Relaxed structures from a DFT study of these cases:
- an O vacancy with added H near the interface of SiO2 on 4H-SiC(11-20)
- an O vacancy near the interface of SiO2 on 4H-SiC(11-20)

They can include metastable forms and reference structures, such as a clean host or a free molecule. Learned potentials proposed many of the starting structures, and made any amorphous part.

A periodic cell (C80H5O56Si106, charge +3), relaxed in r2SCAN:
247
Lattice="10.6618 0 0 0 10.0772 0 0.455 0.5969 26.1351" pbc="T T T"
C 8.102 2.12 0.514
Si 2.801 0.168 0.617
C 2.82 2.088 0.587
C 6.416 9.526 0.605
Si 8.117 0.219 0.7
Si 4.571 5.197 0.71
C 4.551 7.086 0.659
C 10.048 7.229 0.736
Si 6.342 7.631 0.653
Si 1.018 2.644 0.769
Si 6.328 2.731 0.757
C 0.932 4.539 0.775
C 6.335 4.602 0.808
Si 9.92 5.36 0.772
C 1.085 9.523 0.754
Si 1.173 7.677 0.88
Si 5.444 0.158 2.149
Si 9.018 2.737 2.123
Si 0.122 0.18 2.216
Si 3.696 2.677 2.178
C 3.682 4.56 2.237
C 7.267 7.115 2.219
Si 3.716 7.721 2.243
Si 9.042 7.778 2.223
C 3.672 9.624 2.195
C 9.01 9.665 2.223
C 5.46 2.045 2.253
C 0.116 2.063 2.263
C 9.024 4.627 2.262
Si 1.91 5.171 2.278
Si 7.247 5.231 2.296
C 1.98 7.041 2.37
Si 2.796 0.174 3.738
Si 8.123 0.202 3.744
C 2.791 2.066 3.743
C 8.13 2.094 3.718
C 6.353 9.622 3.722
Si 1.01 2.687 3.785
Si 6.349 2.689 3.769
C 1.013 4.568 3.816
C 6.345 4.578 3.81
Si 4.575 5.206 3.77
Si 9.907 5.22 3.792
C 4.607 7.105 3.777
C 9.911 7.121 3.783
Si 1.031 7.726 3.812
Si 6.374 7.739 3.752
C 1.024 9.616 3.765
Si 0.129 0.173 5.295
Si 5.459 0.172 5.27
C 0.125 2.064 5.329
C 5.46 2.064 5.315
Si 3.682 2.689 5.281
Si 9.014 2.699 5.275
C 3.683 4.578 5.319
C 9.014 4.585 5.33
Si 1.909 5.209 5.324
Si 7.24 5.215 5.319
C 1.917 7.104 5.35
C 7.248 7.11 5.312
Si 3.694 7.73 5.296
Si 9.018 7.74 5.302
C 3.685 9.618 5.295
C 9.009 9.63 5.3
Si 2.793 0.171 6.824
Si 8.123 0.176 6.824
C 2.791 2.065 6.844
C 8.122 2.07 6.839
Si 1.014 2.691 6.849
Si 6.346 2.69 6.835
Si 4.574 5.211 6.839
Si 9.907 5.215 6.843
C 4.579 7.104 6.848
Si 6.352 7.732 6.829
C 6.347 9.619 6.835
C 1.018 4.578 6.874
C 6.347 4.578 6.868
C 9.908 7.11 6.858
Si 1.022 7.732 6.855
C 1.016 9.62 6.855
C 5.453 2.064 8.395
C 10.784 2.067 8.415
Si 3.678 2.689 8.365
Si 9.01 2.692 8.364
C 3.683 4.575 8.399
C 9.015 4.58 8.396
Si 1.91 5.212 8.386
Si 7.244 5.215 8.372
C 1.912 7.106 8.407
C 7.244 7.106 8.389
Si 3.687 7.728 8.363
Si 9.018 7.734 8.373
C 3.679 9.616 8.386
C 9.009 9.62 8.386
Si 5.454 10.246 8.361
Si 10.786 10.25 8.377
C 2.778 2.057 9.932
C 8.114 2.063 9.93
Si 1.007 2.693 9.936
Si 6.34 2.683 9.908
C 1.024 4.577 9.95
C 6.346 4.573 9.939
Si 4.572 5.209 9.91
Si 9.916 5.214 9.898
C 4.582 7.099 9.913
C 9.914 7.105 9.932
Si 1.024 7.732 9.92
Si 6.354 7.732 9.9
C 1.007 9.623 9.942
C 6.341 9.617 9.93
Si 2.783 10.239 9.907
Si 8.119 10.243 9.904
Si 3.667 2.685 11.424
Si 9.006 2.688 11.432
Si 7.266 5.226 11.41
Si 3.69 7.717 11.419
Si 5.435 10.237 11.447
C 5.432 2.057 11.479
C 10.772 2.079 11.531
C 3.688 4.563 11.485
C 9.027 4.577 11.463
Si 1.918 5.216 11.46
C 1.917 7.105 11.476
C 7.271 7.11 11.465
Si 9.046 7.74 11.451
C 3.669 9.604 11.469
C 9.004 9.621 11.465
Si 10.781 10.252 11.468
Si 9.962 5.243 12.933
C 4.636 7.056 12.919
C 2.713 2.003 12.989
C 8.076 2.035 12.998
Si 6.338 2.674 12.97
C 6.352 4.551 13.027
Si 4.585 5.205 12.99
C 9.939 7.11 13.029
Si 1.069 7.747 13.016
Si 6.358 7.742 12.956
C 0.991 9.619 13.03
C 6.302 9.633 13.017
Si 2.767 10.192 13.001
Si 8.085 10.204 12.981
Si 0.988 2.722 13.069
C 1.065 4.617 13.058
Si 3.648 2.663 14.332
Si 7.399 5.334 14.267
Si 8.989 2.731 14.381
Si 3.857 7.684 14.429
C 9.039 4.587 14.509
C 3.73 9.538 14.515
C 8.963 9.538 14.487
Si 10.686 10.179 14.527
C 10.675 2.013 14.617
C 5.424 2.106 14.574
C 3.678 4.534 14.556
Si 1.938 5.36 14.581
C 7.229 7.108 14.565
C 2.069 7.223 14.555
Si 9.025 7.69 14.56
Si 5.467 10.213 14.61
H 8.479 9.9 15.401
O 5.811 2.981 15.738
O 0.953 5.024 15.837
O 4.757 7.248 15.766
O 3.035 9.532 15.817
O 9.695 6.915 15.884
O 0.54 9.461 15.894
O 6.217 9.465 15.871
O 8.427 2.332 16.022
O 0.302 2.402 16.029
H 3.463 2.578 16.02
Si 10.022 5.325 15.951
Si 1.782 8.42 16.006
Si 4.477 3.959 16.105
Si 6.273 7.819 16.053
H 7.487 2.56 16.242
Si 9.767 2.818 17.065
O 9.579 4.422 17.239
O 1.667 7.582 17.358
O 4.484 4.686 17.484
O 6.958 7.418 17.452
O 9.637 2.039 18.402
Si 1.747 7.779 18.977
Si 7.186 8.079 18.967
O 8.623 8.84 18.974
Si 4.609 4.292 19.099
O 5.876 9.014 19.117
O 3.947 2.851 19.24
O 3.318 8.069 19.198
O 0.631 8.889 19.349
O 6.184 4.252 19.37
O 3.808 10.465 19.572
O 1.442 6.437 19.829
O 3.823 5.377 19.939
Si 4.434 9.027 19.86
Si 9.327 2.071 20.021
Si 9.844 9.156 20.032
Si 3.315 1.737 20.236
O 1.718 1.952 20.235
O 7.778 2.404 20.235
O 7.212 7.031 20.172
O 9.716 0.611 20.5
Si 6.903 3.666 20.723
O 10.207 3.19 20.751
Si 2.499 5.703 20.833
Si 1.038 2.946 21.328
O 1.821 4.357 21.374
O 7.763 4.843 21.375
O 9.722 8.331 21.393
O 4.616 8.642 21.407
Si 7.184 6.326 21.644
O 3.725 1.78 21.784
O 5.767 3.256 21.755
O 3.019 6.632 22.044
O 5.654 6.343 22.172
Si 4.424 7.375 22.408
Si 4.993 2.192 22.689
O 1.042 2.279 22.8
O 8.109 6.988 22.778
Si 8.995 8.338 22.842
O 5.913 0.917 22.966
O 8.006 9.579 23.107
Si 7.203 0.656 23.916
O 8.075 2.029 23.911
O 4.434 7.914 23.916
O 4.52 2.882 24.047
O 10.044 3.76 24.026
O 10.152 8.279 23.968
Si 0.86 3.127 24.174
O 2.221 4.022 24.339
O 7.591 4.562 24.426
Si 8.645 3.305 24.736
Si 3.633 3.671 25.128
Si 3.966 8.364 25.386
Si 10.307 8.987 25.406
O 6.478 10.466 25.369
O 4.319 5.099 25.525
Si 7.77 5.797 25.497
O 7.454 7.422 25.463
O 0.971 9.963 25.529
O 3.877 10.003 25.482
O 9.147 10.118 25.514
O 0.753 2.455 25.645
H 6.008 2.88 25.735
O 9.38 5.645 25.671
O 2.479 7.75 25.701
H 1.915 5.532 26.04

A periodic cell (C80H5O56Si106, charge +2, net moment 1 μB), relaxed in r2SCAN:
247
Lattice="10.6618 0 0 0 10.0772 0 0.455 0.5969 26.1351" pbc="T T T"
C 8.097 2.123 0.511
Si 2.804 0.176 0.611
C 2.819 2.093 0.573
C 6.411 9.527 0.597
Si 8.113 0.224 0.702
Si 4.565 5.198 0.707
C 4.545 7.088 0.651
C 10.041 7.228 0.736
Si 6.337 7.63 0.652
C 1.079 9.526 0.747
Si 1.012 2.642 0.752
Si 6.321 2.732 0.753
C 0.925 4.539 0.774
C 6.33 4.603 0.804
Si 9.911 5.356 0.776
Si 1.166 7.666 0.885
Si 9.009 2.734 2.126
Si 0.115 0.177 2.233
Si 5.442 0.159 2.151
C 5.455 2.046 2.249
Si 3.688 2.678 2.176
C 3.677 4.562 2.233
C 7.261 7.113 2.218
Si 3.715 7.72 2.243
Si 9.035 7.776 2.233
C 3.665 9.624 2.19
C 9.005 9.664 2.224
C 0.113 2.06 2.252
C 9.019 4.625 2.264
Si 1.9 5.167 2.283
Si 7.236 5.228 2.298
C 1.976 7.041 2.371
Si 2.797 0.173 3.748
C 2.788 2.065 3.737
C 8.127 2.092 3.717
C 6.348 9.619 3.719
Si 8.12 0.2 3.759
Si 1.004 2.684 3.789
Si 6.34 2.687 3.776
C 1.008 4.565 3.817
C 6.341 4.575 3.81
Si 4.566 5.205 3.776
Si 9.898 5.216 3.803
C 4.602 7.103 3.774
C 9.906 7.118 3.783
Si 1.028 7.722 3.828
Si 6.371 7.735 3.764
C 1.02 9.613 3.764
Si 0.127 0.171 5.316
Si 5.458 0.169 5.288
C 0.122 2.06 5.327
C 5.457 2.061 5.315
Si 3.676 2.686 5.292
Si 9.008 2.696 5.291
C 3.68 4.574 5.317
C 9.01 4.581 5.334
Si 1.903 5.205 5.339
Si 7.231 5.21 5.333
C 7.244 7.106 5.313
Si 3.693 7.726 5.312
Si 9.015 7.735 5.322
C 3.682 9.614 5.295
C 9.006 9.625 5.301
C 1.914 7.099 5.353
Si 2.793 0.167 6.845
Si 8.122 0.172 6.85
C 2.79 2.061 6.841
C 8.121 2.065 6.843
C 4.576 7.1 6.85
C 6.345 9.614 6.837
Si 1.011 2.686 6.866
Si 6.341 2.687 6.855
C 1.015 4.573 6.878
C 6.345 4.574 6.869
Si 4.568 5.205 6.854
Si 9.9 5.209 6.866
C 9.905 7.105 6.861
Si 1.022 7.726 6.878
Si 6.352 7.727 6.852
C 1.014 9.615 6.857
C 5.454 2.059 8.4
C 10.783 2.062 8.415
Si 3.674 2.683 8.384
Si 9.008 2.688 8.391
C 3.681 4.57 8.395
C 9.013 4.575 8.403
Si 1.905 5.205 8.411
Si 7.237 5.207 8.398
C 1.91 7.1 8.412
C 7.241 7.1 8.393
Si 3.687 7.722 8.388
Si 9.017 7.726 8.4
C 3.679 9.61 8.389
C 9.008 9.615 8.391
Si 5.455 10.242 8.389
Si 10.785 10.246 8.402
C 2.781 2.052 9.923
C 8.117 2.059 9.939
Si 6.341 2.683 9.939
C 6.351 4.571 9.941
Si 4.572 5.201 9.926
Si 9.906 5.205 9.935
C 4.581 7.094 9.919
C 9.911 7.099 9.939
Si 1.022 7.725 9.946
Si 6.357 7.723 9.931
C 1.007 9.616 9.947
C 6.341 9.611 9.935
Si 2.784 10.238 9.932
Si 8.12 10.241 9.934
Si 1.006 2.686 9.96
C 1.017 4.572 9.956
Si 3.69 7.712 11.446
C 5.436 2.054 11.486
C 10.775 2.074 11.534
Si 3.66 2.672 11.454
Si 9.002 2.684 11.478
C 3.674 4.555 11.46
C 9.025 4.57 11.478
Si 1.907 5.206 11.49
Si 7.252 5.203 11.468
C 1.916 7.099 11.482
C 7.27 7.099 11.471
Si 9.043 7.728 11.481
C 3.67 9.601 11.479
C 9.004 9.615 11.475
Si 5.437 10.24 11.475
Si 10.781 10.252 11.495
C 4.639 7.034 12.925
C 2.751 2.037 12.972
C 8.077 2.035 13.018
Si 6.327 2.673 13.02
C 6.352 4.555 13.004
Si 4.577 5.161 12.972
Si 9.918 5.221 13.005
C 9.936 7.103 13.037
Si 1.06 7.74 13.032
Si 6.373 7.728 12.983
C 0.997 9.615 13.037
C 6.3 9.624 13.024
Si 2.767 10.228 13.021
Si 8.083 10.214 13.01
Si 1.015 2.717 13.09
C 1.064 4.615 13.079
Si 3.854 7.672 14.427
Si 3.578 2.621 14.498
Si 8.96 2.713 14.476
C 8.989 4.594 14.53
C 3.735 9.52 14.523
C 8.974 9.537 14.498
Si 10.686 10.205 14.539
C 10.711 2.026 14.61
C 5.382 2.066 14.605
C 3.741 4.527 14.591
Si 1.977 5.334 14.614
Si 7.194 5.26 14.552
C 7.226 7.133 14.564
C 2.072 7.211 14.557
Si 9.006 7.678 14.567
Si 5.462 10.231 14.622
H 8.491 9.929 15.402
H 2.908 2.138 15.721
Si 5.263 4.439 15.731
O 5.657 2.83 15.85
O 0.953 5.05 15.848
O 4.754 7.217 15.807
O 3.065 9.478 15.84
O 9.688 6.906 15.893
O 0.555 9.465 15.898
O 6.189 9.471 15.894
O 8.455 2.307 16.001
O 0.343 2.421 16.012
Si 10.001 5.295 15.955
Si 6.3 7.838 16.017
Si 1.779 8.412 15.983
Si 9.692 2.776 16.974
O 9.596 4.399 17.256
H 4.349 5.815 17.284
O 4.665 4.887 17.364
O 1.696 7.586 17.358
O 6.936 7.432 17.458
O 9.693 2.028 18.367
Si 7.215 8.114 18.935
Si 4.668 4.308 19.015
Si 1.763 7.815 18.955
O 8.65 8.873 18.962
O 3.969 2.89 19.091
O 5.912 9.051 19.141
O 3.344 8.087 19.201
O 6.218 4.266 19.355
O 0.664 8.929 19.355
O 3.837 10.496 19.53
O 3.832 5.403 19.799
O 1.458 6.475 19.818
Si 4.459 9.063 19.842
Si 9.375 2.099 19.946
Si 9.867 9.206 20.011
Si 3.351 1.793 20.13
O 1.756 1.985 20.178
O 7.826 2.427 20.226
O 7.248 7.07 20.153
O 9.746 0.651 20.504
O 10.243 3.218 20.718
Si 6.965 3.689 20.699
Si 2.537 5.718 20.761
Si 1.072 2.972 21.272
O 1.886 4.368 21.321
O 7.811 4.882 21.341
O 9.739 8.377 21.381
O 4.617 8.69 21.405
Si 7.225 6.36 21.61
O 3.785 1.882 21.676
O 5.852 3.307 21.775
O 3.082 6.616 21.986
O 5.696 6.385 22.151
Si 4.452 7.4 22.376
Si 5.018 2.241 22.643
O 1.077 2.319 22.761
O 8.141 7.005 22.766
Si 9.01 8.365 22.818
O 5.898 0.941 22.956
O 7.999 9.587 23.112
Si 7.187 0.667 23.9
O 8.069 2.031 23.916
O 4.42 7.911 23.901
O 4.503 2.9 24.009
O 10.041 3.759 24.014
O 10.16 8.302 23.96
Si 0.866 3.141 24.141
O 2.215 4.052 24.336
O 7.59 4.566 24.422
Si 8.645 3.308 24.728
Si 3.631 3.681 25.106
Si 3.961 8.363 25.372
Si 10.296 8.981 25.407
O 6.474 10.464 25.36
O 4.319 5.104 25.517
Si 7.766 5.799 25.492
O 7.452 7.425 25.462
O 0.966 9.971 25.546
O 3.864 10.002 25.475
O 9.157 10.127 25.52
O 0.763 2.458 25.614
H 6.004 2.883 25.727
O 9.377 5.647 25.67
O 2.468 7.759 25.697
H 1.905 5.535 26.038

A periodic cell (C80H5O56Si106, charge +2, net moment 1 μB), relaxed in r2SCAN:
247
Lattice="10.6618 0 0 0 10.0772 0 0.455 0.5969 26.1351" pbc="T T T"
C 8.098 2.12 0.511
Si 2.808 0.178 0.611
C 2.818 2.092 0.575
C 6.414 9.522 0.595
Si 8.113 0.222 0.703
Si 1.011 2.638 0.745
Si 4.565 5.194 0.704
C 4.544 7.084 0.65
C 10.041 7.225 0.739
Si 6.338 7.626 0.651
C 1.081 9.527 0.747
Si 6.321 2.729 0.75
C 0.924 4.536 0.773
C 6.33 4.6 0.802
Si 9.911 5.351 0.776
Si 1.166 7.658 0.887
Si 5.442 0.156 2.148
Si 9.007 2.73 2.123
Si 0.111 0.172 2.239
C 5.453 2.043 2.246
C 0.112 2.055 2.248
Si 3.687 2.676 2.175
C 3.676 4.56 2.232
C 7.259 7.109 2.218
Si 3.715 7.717 2.241
Si 9.032 7.771 2.235
C 3.665 9.621 2.189
C 9.004 9.66 2.225
C 9.018 4.621 2.263
Si 1.899 5.162 2.281
Si 7.235 5.224 2.297
C 1.976 7.039 2.373
Si 2.795 0.171 3.746
C 2.785 2.062 3.735
C 8.124 2.088 3.715
C 6.345 9.616 3.718
Si 8.115 0.197 3.758
Si 1.002 2.68 3.786
Si 6.338 2.683 3.773
C 1.005 4.562 3.815
C 6.338 4.572 3.808
Si 4.564 5.202 3.775
Si 9.896 5.212 3.803
C 4.599 7.1 3.774
C 9.903 7.114 3.784
Si 1.025 7.718 3.828
Si 6.367 7.732 3.762
C 1.018 9.609 3.765
Si 0.121 0.168 5.314
Si 5.453 0.166 5.284
C 0.117 2.057 5.323
C 5.452 2.058 5.312
Si 3.672 2.683 5.289
Si 9.003 2.693 5.288
C 3.675 4.572 5.316
C 9.005 4.578 5.333
Si 1.899 5.201 5.338
Si 7.227 5.207 5.332
C 7.238 7.103 5.313
Si 3.687 7.723 5.31
Si 9.01 7.731 5.32
C 3.677 9.611 5.294
C 9.001 9.622 5.3
C 1.909 7.096 5.353
Si 2.786 0.164 6.84
Si 8.114 0.17 6.845
C 2.782 2.058 6.837
C 8.114 2.062 6.839
Si 6.335 2.684 6.85
Si 6.344 7.724 6.849
C 6.338 9.611 6.835
Si 1.004 2.684 6.862
C 1.007 4.571 6.876
C 6.338 4.572 6.868
Si 4.562 5.202 6.853
Si 9.894 5.206 6.864
C 4.569 7.097 6.85
C 9.897 7.102 6.861
Si 1.013 7.723 6.874
C 1.007 9.612 6.855
C 5.444 2.057 8.394
C 10.773 2.06 8.411
Si 3.665 2.681 8.379
Si 8.998 2.686 8.387
C 3.671 4.569 8.395
C 9.003 4.573 8.402
Si 1.895 5.202 8.409
Si 7.228 5.204 8.397
C 1.9 7.098 8.411
C 7.231 7.098 8.393
Si 3.676 7.72 8.383
Si 9.006 7.724 8.395
C 3.669 9.608 8.387
C 8.998 9.612 8.389
Si 5.445 10.24 8.382
Si 10.775 10.245 8.396
C 2.768 2.051 9.918
C 8.105 2.058 9.934
Si 6.329 2.682 9.931
C 6.338 4.57 9.941
Si 4.561 5.196 9.927
Si 9.893 5.202 9.933
C 4.569 7.091 9.919
C 9.898 7.097 9.937
Si 1.008 7.724 9.939
Si 6.346 7.721 9.927
C 0.994 9.615 9.944
C 6.329 9.608 9.931
Si 2.771 10.238 9.925
Si 8.107 10.24 9.926
Si 0.994 2.684 9.955
C 1.004 4.57 9.954
Si 3.646 2.674 11.447
Si 3.672 7.712 11.433
C 5.421 2.053 11.475
C 10.761 2.074 11.529
Si 8.988 2.682 11.473
C 3.66 4.556 11.463
C 9.009 4.568 11.476
Si 1.892 5.201 11.489
Si 7.236 5.199 11.47
C 1.9 7.097 11.48
C 7.254 7.096 11.472
Si 9.026 7.727 11.473
C 3.655 9.6 11.478
C 8.989 9.613 11.47
Si 5.423 10.24 11.463
Si 10.764 10.253 11.485
C 4.629 7.026 12.93
C 2.733 2.043 12.965
C 8.062 2.034 13.013
Si 6.312 2.676 13.004
C 6.336 4.556 13.005
Si 4.56 5.142 12.99
Si 9.896 5.215 13.005
C 9.914 7.099 13.03
Si 1.031 7.74 13.017
Si 6.36 7.729 12.978
C 0.978 9.615 13.033
C 6.287 9.619 13.014
Si 2.743 10.243 13.009
Si 8.069 10.216 13
Si 0.997 2.718 13.085
C 1.046 4.615 13.078
Si 3.773 7.712 14.338
Si 3.568 2.629 14.491
Si 8.941 2.715 14.474
C 8.965 4.595 14.529
C 3.717 9.532 14.516
C 8.957 9.532 14.492
Si 10.665 10.213 14.529
C 10.693 2.03 14.604
C 5.371 2.064 14.576
C 3.729 4.527 14.605
Si 7.146 5.23 14.585
Si 1.965 5.316 14.618
C 7.198 7.128 14.569
C 2.039 7.21 14.553
Si 8.994 7.672 14.558
Si 5.451 10.243 14.594
H 8.483 9.936 15.395
H 2.909 2.118 15.71
O 5.67 2.794 15.801
Si 5.221 4.408 15.849
O 0.931 5.057 15.845
O 3.065 9.451 15.842
O 9.672 6.907 15.886
O 4.742 7.274 15.861
O 0.539 9.483 15.895
O 6.181 9.497 15.884
O 8.442 2.298 15.996
O 0.325 2.423 16.007
Si 9.979 5.29 15.952
Si 6.408 7.895 16.034
Si 1.745 8.42 15.975
H 4.226 7.215 16.688
Si 9.673 2.773 16.976
O 9.575 4.397 17.253
O 1.725 7.585 17.342
O 4.748 4.79 17.353
O 6.994 7.481 17.468
O 9.668 2.025 18.367
Si 4.719 4.322 18.918
Si 1.815 7.808 18.95
Si 7.262 8.136 18.973
O 8.699 8.887 18.977
O 4.018 2.894 19.108
O 3.406 8.097 19.128
O 5.954 9.066 19.155
O 6.251 4.26 19.388
O 0.715 8.922 19.351
O 3.858 10.497 19.542
O 3.89 5.385 19.791
O 1.521 6.475 19.811
Si 4.489 9.07 19.841
Si 9.39 2.104 19.957
Si 9.926 9.216 20.02
Si 3.39 1.814 20.126
O 1.788 1.98 20.173
O 7.292 7.077 20.17
O 7.848 2.409 20.278
O 9.806 0.661 20.505
O 10.274 3.231 20.695
Si 6.975 3.683 20.72
Si 2.606 5.691 20.737
Si 1.101 2.973 21.255
O 1.919 4.363 21.313
O 7.841 4.873 21.36
O 9.785 8.387 21.387
O 4.627 8.673 21.395
Si 7.261 6.349 21.622
O 3.805 1.882 21.682
O 5.892 3.306 21.831
O 3.119 6.591 21.98
O 5.738 6.396 22.173
Si 4.475 7.388 22.375
Si 5.032 2.233 22.652
O 1.083 2.324 22.75
O 8.188 6.998 22.77
Si 9.04 8.365 22.817
O 5.903 0.921 22.96
O 8.021 9.58 23.111
Si 7.196 0.656 23.896
O 8.076 2.021 23.92
O 4.422 7.912 23.899
O 4.504 2.872 24.027
O 10.043 3.757 24.014
O 10.185 8.303 23.965
Si 0.871 3.141 24.13
O 2.219 4.051 24.336
O 7.592 4.56 24.424
Si 8.648 3.303 24.724
Si 3.633 3.675 25.104
Si 3.963 8.361 25.368
Si 10.298 8.975 25.413
O 6.48 10.452 25.358
O 4.322 5.098 25.516
Si 7.767 5.795 25.49
O 7.454 7.422 25.462
O 3.864 10 25.477
O 9.167 10.126 25.524
O 0.767 2.454 25.606
O 0.971 9.971 25.557
H 6.006 2.876 25.725
O 9.378 5.648 25.669
O 2.467 7.761 25.697
H 1.904 5.53 26.036

A periodic cell (C80H5O56Si106, charge +2, net moment 1 μB), relaxed in r2SCAN:
247
Lattice="10.6618 0 0 0 10.0772 0 0.455 0.5969 26.1351" pbc="T T T"
C 8.098 2.12 0.517
Si 2.803 0.172 0.614
C 2.817 2.091 0.578
C 4.544 7.086 0.65
C 6.411 9.523 0.612
Si 8.112 0.221 0.712
Si 4.564 5.197 0.712
C 10.043 7.227 0.744
Si 6.338 7.627 0.659
Si 1.01 2.638 0.751
Si 6.321 2.729 0.759
C 0.924 4.536 0.776
C 6.329 4.601 0.81
Si 9.912 5.354 0.781
C 1.083 9.523 0.757
Si 1.171 7.667 0.887
Si 9.009 2.731 2.13
Si 0.115 0.174 2.234
Si 5.44 0.155 2.159
Si 3.687 2.675 2.179
C 3.675 4.559 2.236
C 7.26 7.109 2.224
Si 3.712 7.718 2.244
Si 9.035 7.773 2.238
C 3.664 9.621 2.193
C 9.005 9.66 2.23
C 5.452 2.042 2.253
C 0.111 2.057 2.252
C 9.017 4.622 2.268
Si 1.899 5.164 2.285
Si 7.236 5.225 2.304
C 1.975 7.036 2.374
Si 2.792 0.169 3.748
C 2.783 2.061 3.739
C 8.123 2.088 3.72
C 6.345 9.616 3.726
Si 8.116 0.196 3.762
Si 1.001 2.68 3.789
Si 6.338 2.683 3.778
C 1.004 4.562 3.819
C 6.336 4.572 3.814
Si 4.563 5.201 3.779
Si 9.896 5.213 3.806
C 4.598 7.1 3.776
C 9.903 7.114 3.789
Si 1.025 7.719 3.828
Si 6.367 7.732 3.767
C 1.017 9.609 3.768
Si 0.121 0.167 5.314
Si 5.451 0.165 5.288
C 0.115 2.056 5.326
C 5.45 2.057 5.316
Si 3.67 2.682 5.292
Si 9.003 2.691 5.292
C 3.673 4.571 5.32
C 9.004 4.577 5.337
Si 1.898 5.201 5.34
Si 7.227 5.207 5.335
C 7.238 7.102 5.316
Si 3.686 7.722 5.311
Si 9.01 7.731 5.324
C 3.676 9.61 5.297
C 9 9.622 5.305
C 1.907 7.096 5.356
Si 2.784 0.163 6.842
Si 8.113 0.167 6.847
C 2.78 2.057 6.84
C 8.112 2.061 6.843
Si 6.342 7.723 6.85
C 6.337 9.61 6.839
Si 1.002 2.682 6.864
Si 6.334 2.682 6.852
C 1.006 4.569 6.88
C 6.336 4.57 6.871
Si 4.56 5.202 6.854
Si 9.893 5.205 6.867
C 4.568 7.096 6.852
C 9.897 7.101 6.867
Si 1.013 7.722 6.877
C 1.005 9.61 6.859
C 5.441 2.054 8.396
C 10.771 2.057 8.414
Si 3.662 2.679 8.38
Si 8.997 2.683 8.389
C 3.669 4.566 8.396
C 9.001 4.57 8.406
Si 1.894 5.201 8.411
Si 7.227 5.202 8.397
C 1.899 7.096 8.415
C 7.231 7.095 8.394
Si 3.675 7.718 8.385
Si 9.006 7.722 8.401
C 3.667 9.606 8.389
C 8.997 9.61 8.393
Si 5.443 10.237 8.383
Si 10.774 10.242 8.398
C 2.765 2.049 9.919
C 8.103 2.054 9.938
Si 6.328 2.678 9.93
C 6.335 4.566 9.941
Si 4.557 5.196 9.926
Si 9.893 5.199 9.936
C 4.567 7.09 9.92
C 9.899 7.093 9.947
Si 1.009 7.721 9.945
Si 6.343 7.718 9.923
C 0.993 9.612 9.947
C 6.329 9.605 9.934
Si 2.77 10.234 9.926
Si 8.107 10.235 9.929
Si 0.992 2.681 9.956
C 1.002 4.567 9.958
Si 3.641 2.671 11.447
Si 3.671 7.708 11.441
C 5.416 2.048 11.472
C 10.759 2.07 11.532
Si 8.987 2.677 11.473
C 3.655 4.552 11.462
C 9.007 4.565 11.482
Si 1.889 5.2 11.492
Si 7.235 5.196 11.464
C 1.898 7.094 11.485
C 7.257 7.092 11.466
Si 9.029 7.722 11.483
C 3.653 9.597 11.477
C 8.99 9.607 11.476
Si 5.418 10.235 11.463
Si 10.767 10.248 11.49
C 4.616 7.03 12.923
C 2.732 2.037 12.966
C 8.056 2.027 13.015
Si 6.306 2.671 12.993
C 6.324 4.547 12.998
Si 4.549 5.153 12.984
Si 9.9 5.207 13.009
Si 1.053 7.738 13.035
Si 6.343 7.722 12.956
C 0.981 9.612 13.036
C 6.282 9.616 13.017
Si 2.75 10.232 13.015
Si 8.064 10.209 13.001
Si 0.998 2.713 13.084
C 1.045 4.612 13.086
C 9.927 7.09 13.058
Si 3.834 7.68 14.421
Si 3.561 2.631 14.488
Si 8.938 2.699 14.474
C 8.954 4.582 14.528
C 7.204 7.12 14.533
Si 8.973 7.676 14.549
C 3.717 9.531 14.523
C 8.954 9.531 14.497
Si 10.671 10.2 14.533
C 10.694 2.023 14.602
C 5.37 2.073 14.585
C 3.716 4.526 14.602
Si 7.14 5.226 14.557
Si 1.959 5.336 14.626
C 2.059 7.216 14.562
Si 5.448 10.244 14.603
H 8.474 9.934 15.396
H 2.914 2.12 15.713
O 5.687 2.827 15.776
Si 5.195 4.442 15.837
O 0.892 5.104 15.842
O 4.753 7.262 15.796
O 3.045 9.492 15.837
Si 6.263 7.864 15.915
O 0.528 9.449 15.893
O 6.196 9.487 15.89
O 8.447 2.274 16
O 0.33 2.436 16
Si 9.944 5.266 15.958
O 9.503 6.882 15.988
Si 1.77 8.416 15.99
Si 9.679 2.749 16.975
H 8.104 7.158 17.049
O 9.551 4.374 17.263
O 4.767 4.773 17.354
O 7.2 7.456 17.376
O 1.65 7.593 17.36
O 9.703 1.994 18.363
Si 4.705 4.371 18.922
Si 1.712 7.809 18.959
Si 7.242 8.128 19.03
O 5.828 8.848 18.958
O 8.617 8.95 19.016
O 3.998 2.955 19.16
O 3.242 8.204 19.233
O 0.603 8.92 19.342
O 6.235 4.324 19.416
O 4.052 0.489 19.567
O 3.872 5.47 19.748
O 1.451 6.468 19.823
Si 4.454 9.054 19.825
Si 9.404 2.127 19.948
Si 9.867 9.248 20.065
Si 3.428 1.826 20.154
O 1.815 1.925 20.188
O 7.858 2.454 20.219
O 7.298 7.064 20.197
O 9.766 0.689 20.55
O 10.315 3.242 20.664
Si 6.972 3.697 20.716
Si 2.588 5.714 20.715
Si 1.133 2.96 21.245
O 1.968 4.344 21.275
O 7.853 4.866 21.378
O 9.722 8.389 21.404
O 4.72 8.641 21.358
O 3.793 1.896 21.721
Si 7.254 6.325 21.665
O 5.905 3.282 21.821
O 3.105 6.623 21.955
O 5.724 6.36 22.184
Si 4.477 7.384 22.367
Si 5.036 2.238 22.674
O 1.083 2.333 22.745
O 8.168 6.991 22.804
Si 9.013 8.364 22.854
O 5.893 0.919 22.98
O 7.991 9.574 23.132
Si 7.185 0.66 23.922
O 8.068 2.023 23.926
O 4.415 7.927 23.882
O 4.526 2.9 24.039
O 10.039 3.753 24.011
O 10.176 8.306 23.974
Si 0.87 3.143 24.132
O 2.222 4.05 24.331
O 7.592 4.562 24.43
Si 8.647 3.303 24.734
Si 3.632 3.682 25.115
Si 3.962 8.363 25.366
Si 10.302 8.986 25.424
O 6.47 10.463 25.379
O 4.315 5.108 25.523
Si 7.767 5.795 25.501
O 7.454 7.421 25.469
O 3.864 10.001 25.475
O 9.151 10.121 25.528
O 0.766 2.459 25.607
O 0.967 9.972 25.55
H 6.007 2.881 25.733
O 9.379 5.644 25.674
O 2.47 7.756 25.696
H 1.904 5.533 26.041
